Relaxed structures from a DFT study of a regular B-N bond near the interface of h-BN on monolayer MoS2

They can include metastable forms and reference structures, such as a clean host or a free molecule. Learned potentials proposed many of the starting structures, and made any amorphous part.

A reaction's end (B126H2Mo26N126S52), relaxed in HSE06+D3(BJ):
332
Lattice="11.4384 0 0 0 19.8119 0 0 0 16.3476" pbc="T T T"
S 1.24 0.177 1.542
S 9.604 0.94 1.54
S 6.523 1.696 1.533
S 3.439 2.446 1.522
S 0.361 3.224 1.533
S 8.718 3.976 1.519
S 5.653 4.752 1.516
S 2.56 5.513 1.52
S 10.916 6.279 1.522
S 7.826 7.053 1.52
S 4.76 7.809 1.529
S 1.68 8.57 1.522
S 10.035 9.334 1.536
S 6.961 10.095 1.54
S 3.896 10.863 1.526
S 0.792 11.63 1.528
S 9.158 12.377 1.544
S 6.085 13.139 1.544
S 3.001 13.905 1.542
S 11.357 14.665 1.545
S 8.282 15.421 1.548
S 5.2 16.183 1.546
S 2.118 16.947 1.546
S 10.482 17.708 1.547
S 7.403 18.467 1.545
S 4.319 19.224 1.54
Mo 3.893 4.231 3.034
Mo 9.141 5.766 3.036
Mo 2.126 10.36 3.042
Mo 7.843 0.436 3.073
Mo 4.761 1.193 3.066
Mo 1.682 1.958 3.068
Mo 10.041 2.721 3.067
Mo 6.961 3.48 3.057
Mo 0.799 5.004 3.061
Mo 6.076 6.533 3.057
Mo 3.002 7.297 3.058
Mo 11.356 8.06 3.061
Mo 8.277 8.819 3.068
Mo 5.201 9.583 3.068
Mo 10.479 11.106 3.072
Mo 7.4 11.866 3.078
Mo 4.324 12.632 3.072
Mo 1.24 13.395 3.072
Mo 9.601 14.151 3.08
Mo 6.521 14.913 3.08
Mo 3.44 15.678 3.078
Mo 0.361 16.439 3.08
Mo 8.723 17.2 3.081
Mo 5.641 17.962 3.078
Mo 2.56 18.724 3.077
Mo 10.922 19.487 3.078
S 1.244 0.187 4.609
S 9.602 0.951 4.607
S 6.521 1.711 4.599
S 3.448 2.471 4.593
S 0.362 3.232 4.603
S 8.714 3.997 4.59
S 5.639 4.748 4.585
S 2.595 5.483 4.562
S 10.873 6.265 4.563
S 7.834 7.032 4.591
S 4.758 7.8 4.599
S 1.692 8.607 4.568
S 10.039 9.324 4.604
S 6.958 10.084 4.607
S 3.877 10.853 4.597
S 0.808 11.613 4.598
S 9.162 12.37 4.611
S 6.079 13.133 4.611
S 3 13.897 4.607
S 11.363 14.658 4.612
S 8.282 15.42 4.614
S 5.199 16.184 4.612
S 2.12 16.948 4.612
S 10.483 17.71 4.614
S 7.402 18.474 4.61
S 4.321 19.236 4.608
H 1.598 6.687 6.149
H 0.874 6.85 6.146
B 5.064 0.254 7.933
N 8.876 0.255 7.933
B 2.613 0.728 7.906
N 6.426 0.726 7.935
B 0.162 1.2 7.913
N 3.975 1.199 7.915
N 1.524 1.673 7.92
B 9.15 1.67 7.922
B 6.698 2.142 7.917
N 10.512 2.144 7.931
B 4.246 2.615 7.94
N 8.06 2.614 7.915
N 5.608 3.086 7.923
B 8.334 4.029 7.943
B 5.88 4.501 7.946
N 7.243 4.972 7.936
B 6.698 8.744 7.938
N 8.062 9.215 7.938
N 5.607 9.687 7.932
B 8.333 10.63 7.921
B 5.881 11.102 7.91
N 9.695 11.101 7.934
B 3.43 11.573 7.938
N 7.244 11.574 7.899
B 0.979 12.044 7.934
N 4.792 12.046 7.911
N 2.341 12.517 7.915
B 9.967 12.518 7.916
B 7.516 12.99 7.921
N 11.329 12.989 7.905
B 5.065 13.462 7.923
N 8.878 13.462 7.922
B 2.614 13.933 7.902
N 6.427 13.934 7.943
B 0.162 14.405 7.898
N 3.976 14.405 7.923
N 1.524 14.877 7.89
B 9.149 14.878 7.942
N 10.511 15.35 7.92
B 4.249 15.821 7.944
B 1.797 16.293 7.898
N 3.159 16.764 7.922
B 10.783 16.765 7.921
N 0.707 17.236 7.895
N 9.693 17.708 7.949
B 3.431 18.179 7.923
B 0.979 18.652 7.892
N 2.341 19.123 7.893
B 9.966 19.123 7.926
N 11.328 19.596 7.896
B 1.796 3.087 7.995
N 3.158 3.558 8.001
B 10.784 3.558 8
N 9.695 4.501 8.005
N 4.791 5.444 8.008
B 7.516 6.387 7.961
B 5.063 6.859 8.01
N 8.878 6.858 8.014
N 6.425 7.33 7.954
B 9.151 8.272 8.009
B 4.246 9.216 8.003
N 3.157 10.159 8.004
B 10.784 10.158 8.005
N 0.707 10.63 8.005
B 6.699 15.349 7.975
N 8.06 15.821 7.982
N 5.61 16.292 7.984
B 8.332 17.236 7.98
B 5.882 17.707 7.981
N 7.243 18.18 7.99
N 4.793 18.651 7.953
B 7.515 19.594 7.954
N 0.707 4.03 8.065
B 3.43 4.972 8.073
B 9.966 5.915 8.078
N 3.973 7.801 8.071
N 10.512 8.743 8.073
B 1.796 9.687 8.072
B 0.979 5.441 8.18
N 2.344 5.913 8.203
N 11.324 6.385 8.206
B 2.615 7.332 8.181
B 0.161 7.803 8.183
N 1.524 8.277 8.201
N 5.064 0.256 11.264
B 8.876 0.256 11.264
N 2.613 0.727 11.273
B 6.425 0.728 11.266
N 0.162 1.199 11.278
B 3.974 1.199 11.275
B 1.523 1.671 11.285
N 9.149 1.671 11.276
N 6.698 2.143 11.277
B 10.51 2.143 11.287
N 4.247 2.614 11.29
B 8.059 2.614 11.283
N 1.796 3.086 11.305
B 5.608 3.086 11.289
B 3.158 3.557 11.307
N 10.783 3.558 11.306
B 0.706 4.029 11.317
N 8.332 4.029 11.298
N 5.881 4.501 11.301
B 9.693 4.501 11.31
N 3.43 4.972 11.322
B 7.242 4.973 11.302
N 0.978 5.444 11.335
B 4.791 5.444 11.314
B 2.34 5.916 11.332
N 9.965 5.916 11.324
N 7.514 6.388 11.308
B 11.327 6.388 11.333
N 5.064 6.86 11.315
B 8.876 6.86 11.316
N 2.613 7.332 11.335
B 6.425 7.331 11.307
N 0.161 7.804 11.334
B 3.974 7.803 11.321
B 1.523 8.275 11.331
N 9.148 8.275 11.313
N 6.698 8.747 11.3
B 10.51 8.747 11.319
N 4.247 9.219 11.309
B 8.059 9.218 11.299
N 1.796 9.691 11.318
B 5.608 9.69 11.296
B 3.157 10.162 11.305
N 10.783 10.162 11.305
B 0.706 10.634 11.304
N 8.332 10.633 11.287
N 5.881 11.105 11.282
B 9.694 11.105 11.288
N 3.43 11.577 11.287
B 7.242 11.577 11.277
N 0.979 12.049 11.285
B 4.791 12.049 11.277
B 2.34 12.521 11.279
N 9.966 12.52 11.274
N 7.515 12.992 11.265
B 11.328 12.992 11.273
N 5.064 13.464 11.264
B 8.877 13.464 11.264
N 2.612 13.935 11.265
B 6.425 13.935 11.26
N 0.162 14.407 11.262
B 3.974 14.407 11.261
B 1.523 14.879 11.26
N 9.149 14.879 11.257
N 6.698 15.35 11.254
B 10.511 15.351 11.257
N 4.246 15.822 11.254
B 8.059 15.822 11.254
N 1.795 16.294 11.255
B 5.608 16.294 11.253
B 3.157 16.766 11.255
N 10.783 16.766 11.254
B 0.706 17.237 11.256
N 8.332 17.237 11.252
N 5.88 17.709 11.253
B 9.694 17.709 11.255
N 3.429 18.181 11.256
B 7.242 18.181 11.254
N 0.978 18.653 11.259
B 4.791 18.652 11.257
B 2.34 19.124 11.262
N 9.966 19.124 11.26
N 7.515 19.596 11.259
B 11.328 19.596 11.265
B 0.978 5.446 14.547
N 2.339 5.918 14.539
N 11.327 6.389 14.536
B 2.611 7.332 14.541
B 0.161 7.803 14.54
N 1.521 8.275 14.53
B 6.697 15.352 14.532
N 8.058 15.824 14.523
N 5.608 16.295 14.519
B 8.33 17.238 14.525
B 5.88 17.709 14.521
N 7.241 18.181 14.512
B 5.062 0.255 14.58
N 8.874 0.256 14.582
B 2.612 0.728 14.626
N 6.424 0.727 14.577
B 0.16 1.2 14.632
N 3.973 1.199 14.614
N 1.522 1.672 14.636
B 9.147 1.671 14.613
B 6.696 2.142 14.614
N 10.509 2.144 14.626
B 4.245 2.615 14.619
N 8.058 2.614 14.623
B 1.794 3.088 14.608
N 5.607 3.087 14.628
N 3.156 3.56 14.604
B 10.783 3.559 14.604
N 0.706 4.031 14.582
B 8.331 4.03 14.626
B 5.879 4.503 14.627
N 9.694 4.502 14.602
B 3.428 4.975 14.581
N 7.242 4.974 14.633
N 4.789 5.446 14.602
B 9.966 5.917 14.578
B 7.514 6.389 14.625
B 5.061 6.861 14.602
N 8.877 6.86 14.601
N 6.424 7.332 14.628
N 3.972 7.804 14.574
B 9.149 8.275 14.603
B 6.696 8.747 14.636
N 10.51 8.746 14.571
B 4.244 9.219 14.601
N 8.059 9.218 14.637
B 1.794 9.69 14.569
N 5.606 9.691 14.637
N 3.155 10.162 14.594
B 10.782 10.161 14.595
N 0.704 10.633 14.591
B 8.331 10.634 14.635
B 5.879 11.106 14.635
N 9.693 11.105 14.624
B 3.428 11.577 14.617
N 7.241 11.579 14.638
B 0.977 12.049 14.619
N 4.79 12.05 14.623
N 2.339 12.521 14.625
B 9.964 12.521 14.619
B 7.514 12.994 14.601
N 11.326 12.993 14.625
B 5.063 13.465 14.595
N 8.875 13.466 14.597
B 2.612 13.936 14.618
N 6.425 13.937 14.569
B 0.16 14.409 14.618
N 3.974 14.408 14.589
N 1.522 14.88 14.623
B 9.147 14.881 14.568
N 10.508 15.352 14.589
B 4.247 15.823 14.562
B 1.795 16.295 14.61
N 3.157 16.766 14.583
B 10.781 16.767 14.587
N 0.704 17.238 14.613
N 9.691 17.71 14.557
B 3.429 18.181 14.584
B 0.977 18.653 14.622
N 4.791 18.652 14.551
N 2.34 19.124 14.622
B 9.963 19.125 14.587
B 7.513 19.596 14.554
N 11.325 19.596 14.625

A reaction's end (B126H2Mo26N126S52), relaxed in HSE06+D3(BJ):
332
Lattice="11.4384 0 0 0 19.8119 0 0 0 16.3476" pbc="T T T"
S 10.494 1.28 1.549
S 7.412 2.04 1.542
S 4.329 2.8 1.535
S 1.254 3.569 1.541
S 9.614 4.325 1.53
S 6.537 5.097 1.525
S 3.447 5.861 1.527
S 0.377 6.624 1.526
S 8.73 7.394 1.527
S 5.652 8.151 1.532
S 2.569 8.908 1.526
S 10.929 9.676 1.538
S 7.856 10.44 1.54
S 4.782 11.202 1.53
S 1.683 11.968 1.534
S 10.049 12.725 1.548
S 6.977 13.486 1.548
S 3.895 14.25 1.548
S 2.133 0.523 1.552
S 0.808 15.013 1.551
S 9.172 15.771 1.554
S 6.096 16.532 1.554
S 3.014 17.295 1.555
S 11.371 18.053 1.555
S 8.293 18.81 1.553
S 5.213 19.572 1.551
Mo 10.049 6.114 3.05
Mo 3.014 10.694 3.049
Mo 0.374 0.018 3.087
Mo 8.733 0.778 3.082
Mo 5.652 1.542 3.077
Mo 2.573 2.305 3.078
Mo 10.932 3.065 3.075
Mo 7.852 3.826 3.066
Mo 4.775 4.588 3.051
Mo 1.69 5.354 3.069
Mo 6.974 6.875 3.06
Mo 3.889 7.639 3.061
Mo 0.811 8.399 3.067
Mo 9.171 9.164 3.07
Mo 6.093 9.929 3.067
Mo 11.37 11.45 3.074
Mo 8.293 12.212 3.08
Mo 5.215 12.974 3.076
Mo 2.131 13.738 3.077
Mo 10.491 14.499 3.086
Mo 7.414 15.261 3.087
Mo 4.335 16.024 3.086
Mo 1.253 16.786 3.088
Mo 9.612 17.545 3.089
Mo 6.534 18.307 3.087
Mo 3.454 19.071 3.087
S 2.135 0.533 4.618
S 10.492 1.292 4.615
S 7.411 2.055 4.608
S 4.335 2.822 4.604
S 1.253 3.579 4.609
S 9.611 4.343 4.599
S 6.528 5.099 4.593
S 3.461 5.849 4.585
S 0.358 6.62 4.59
S 8.735 7.38 4.595
S 5.658 8.147 4.591
S 2.572 8.928 4.58
S 10.931 9.668 4.605
S 7.851 10.43 4.606
S 4.767 11.19 4.599
S 1.697 11.951 4.602
S 10.052 12.715 4.614
S 6.972 13.477 4.615
S 3.893 14.24 4.612
S 0.813 15.004 4.617
S 9.172 15.767 4.622
S 6.095 16.53 4.621
S 3.015 17.295 4.62
S 11.372 18.055 4.622
S 8.293 18.817 4.621
S 5.215 19.583 4.618
H 2.103 7.144 6.119
H 3.978 7.798 6.48
B 2.238 7.199 7.347
N 3.748 7.724 7.484
B 3.979 9.175 7.843
B 4.788 0.161 7.914
N 8.6 0.161 7.915
B 2.336 0.631 7.917
N 6.15 0.633 7.922
N 3.699 1.103 7.917
B 11.323 1.103 7.939
N 1.246 1.572 7.936
B 3.97 2.519 7.944
B 3.132 4.88 7.914
N 4.519 5.35 7.916
N 2.06 5.802 7.875
N 11.052 6.292 7.949
B 4.828 6.73 7.857
B 11.327 7.716 7.939
N 1.231 8.193 7.861
B 6.427 8.655 7.945
B 1.502 9.58 7.911
N 5.333 9.604 7.936
N 2.882 10.069 7.911
B 8.054 10.543 7.938
N 9.413 11.014 7.935
N 6.965 11.489 7.943
B 9.688 12.429 7.933
B 7.238 12.905 7.937
N 8.599 13.373 7.917
B 8.872 14.787 7.911
B 6.42 15.26 7.939
N 10.234 15.256 7.923
N 7.781 15.729 7.903
B 10.507 16.671 7.912
N 0.43 17.141 7.933
B 8.055 17.144 7.89
B 5.603 17.615 7.921
N 9.417 17.614 7.884
B 3.152 18.085 7.937
N 6.965 18.087 7.893
B 0.702 18.557 7.917
N 4.514 18.557 7.92
N 2.063 19.027 7.918
B 9.69 19.03 7.9
B 7.239 19.502 7.907
N 11.051 19.5 7.909
B 8.874 1.575 7.961
B 6.424 2.047 7.959
N 10.234 2.045 7.976
N 7.785 2.519 7.989
B 1.518 2.988 7.965
N 5.335 2.991 7.964
N 2.882 3.458 7.959
B 10.508 3.46 8.007
N 0.428 3.927 8.005
B 8.062 3.932 8.014
B 5.61 4.401 7.974
N 9.419 4.405 8.024
N 6.969 4.876 8.012
B 0.712 5.344 7.953
B 9.7 5.821 8
B 7.253 6.285 8.008
N 8.603 6.764 8.011
N 6.155 7.233 7.965
B 8.873 8.18 7.984
N 10.226 8.656 7.981
N 7.779 9.125 7.955
B 10.503 10.068 7.958
N 0.426 10.542 7.968
B 5.607 11.027 7.961
B 3.151 11.489 7.978
B 0.7 11.954 7.98
N 4.513 11.959 7.985
N 2.063 12.428 8.005
N 11.05 12.899 7.961
B 4.785 13.376 7.991
B 2.335 13.843 8.012
N 6.147 13.845 7.96
N 3.696 14.315 8.015
B 11.323 14.313 7.961
N 1.246 14.784 7.998
B 3.969 15.73 7.987
B 1.519 16.199 7.973
N 5.33 16.201 7.954
N 2.88 16.671 7.978
B 2.059 5.813 11.249
N 4.783 6.756 11.246
B 1.243 8.17 11.249
N 3.966 9.114 11.245
N 4.783 0.152 11.267
B 8.596 0.152 11.266
N 2.332 0.624 11.269
B 6.145 0.624 11.267
B 3.694 1.095 11.268
N 11.32 1.095 11.268
B 1.243 1.567 11.268
N 8.868 1.567 11.266
N 6.417 2.038 11.266
B 10.23 2.039 11.267
N 3.966 2.51 11.266
B 7.779 2.51 11.266
N 1.515 2.982 11.267
B 5.328 2.981 11.264
B 2.877 3.454 11.262
N 10.503 3.454 11.266
B 0.426 3.926 11.262
N 8.051 3.926 11.265
N 5.6 4.397 11.26
B 9.414 4.397 11.265
N 3.149 4.869 11.255
B 6.962 4.868 11.263
N 0.698 5.341 11.258
B 4.51 5.339 11.255
N 9.686 5.813 11.265
N 7.234 6.284 11.262
B 11.048 6.284 11.259
B 8.597 6.756 11.266
N 2.333 7.228 11.253
B 6.145 7.227 11.258
B 3.692 7.698 11.254
N 11.32 7.699 11.259
N 8.869 8.171 11.268
N 6.417 8.643 11.259
B 10.231 8.642 11.265
B 7.78 9.114 11.268
N 1.516 9.586 11.255
B 5.328 9.586 11.258
B 2.876 10.058 11.254
N 10.503 10.058 11.269
B 0.426 10.53 11.263
N 8.052 10.53 11.271
N 5.601 11.001 11.262
B 9.414 11.001 11.272
N 3.149 11.473 11.259
B 6.963 11.473 11.269
N 0.698 11.945 11.267
B 4.511 11.945 11.264
B 2.06 12.417 11.265
N 9.686 12.417 11.272
N 7.235 12.888 11.27
B 11.047 12.888 11.27
N 4.784 13.36 11.266
B 8.597 13.36 11.271
N 2.332 13.832 11.266
B 6.145 13.832 11.268
B 3.694 14.304 11.266
N 11.32 14.304 11.268
B 1.243 14.776 11.267
N 8.869 14.775 11.268
N 6.418 15.247 11.267
B 10.23 15.247 11.268
N 3.967 15.719 11.266
B 7.779 15.719 11.267
N 1.515 16.191 11.267
B 5.328 16.19 11.266
B 2.877 16.662 11.266
N 10.503 16.662 11.267
B 0.426 17.134 11.267
N 8.052 17.134 11.266
N 5.601 17.605 11.266
B 9.413 17.605 11.266
N 3.15 18.077 11.267
B 6.962 18.077 11.266
N 0.698 18.549 11.267
B 4.511 18.549 11.267
B 2.06 19.021 11.268
N 9.686 19.02 11.266
N 7.235 19.492 11.266
B 11.048 19.492 11.267
N 7.783 2.499 14.537
B 10.505 3.443 14.54
B 8.055 3.914 14.514
N 9.416 4.385 14.505
N 6.966 4.856 14.521
B 9.688 5.8 14.527
B 7.238 6.271 14.542
N 8.598 6.743 14.536
N 2.064 12.405 14.534
B 4.786 13.349 14.542
B 2.336 13.82 14.52
N 3.697 14.291 14.512
N 1.246 14.762 14.534
B 3.969 15.706 14.54
N 2.879 16.649 14.55
B 4.787 0.14 14.62
N 8.6 0.141 14.61
B 2.335 0.612 14.626
N 6.149 0.612 14.608
N 3.697 1.083 14.628
B 11.322 1.085 14.601
N 1.245 1.556 14.615
B 8.872 1.556 14.567
B 6.422 2.027 14.574
N 10.233 2.028 14.561
B 3.97 2.499 14.612
B 1.517 2.971 14.602
N 5.332 2.97 14.579
N 2.88 3.442 14.614
N 0.428 3.914 14.567
B 5.605 4.385 14.562
B 3.152 4.857 14.607
B 0.7 5.329 14.577
N 4.515 5.328 14.593
N 2.062 5.8 14.609
N 11.049 6.272 14.558
B 4.787 6.743 14.6
B 2.335 7.215 14.618
N 6.148 7.214 14.579
N 3.697 7.687 14.623
B 11.322 7.686 14.591
N 1.245 8.159 14.616
B 8.871 8.157 14.582
B 6.42 8.63 14.601
N 10.232 8.63 14.598
B 3.969 9.103 14.611
N 7.782 9.101 14.605
B 1.519 9.574 14.605
N 5.331 9.575 14.608
N 2.88 10.047 14.595
B 10.506 10.045 14.613
N 0.43 10.518 14.6
B 8.054 10.517 14.621
B 5.603 10.99 14.593
N 9.417 10.989 14.626
B 3.153 11.462 14.558
N 6.964 11.462 14.611
B 0.703 11.933 14.572
N 4.514 11.934 14.553
B 9.69 12.405 14.615
B 7.237 12.877 14.605
N 11.052 12.876 14.584
N 8.599 13.348 14.621
N 6.147 13.82 14.573
B 11.324 14.291 14.574
B 8.872 14.763 14.621
B 6.419 15.235 14.59
N 10.234 15.234 14.608
N 7.781 15.706 14.626
B 1.518 16.177 14.556
N 5.33 16.178 14.572
B 10.506 16.649 14.617
N 0.429 17.12 14.596
B 8.054 17.121 14.636
B 5.603 17.593 14.605
N 9.416 17.593 14.642
B 3.152 18.064 14.593
N 6.965 18.065 14.632
B 0.701 18.536 14.614
N 4.513 18.536 14.609
N 2.063 19.008 14.615
B 9.689 19.009 14.627
B 7.238 19.481 14.618
N 11.05 19.48 14.622
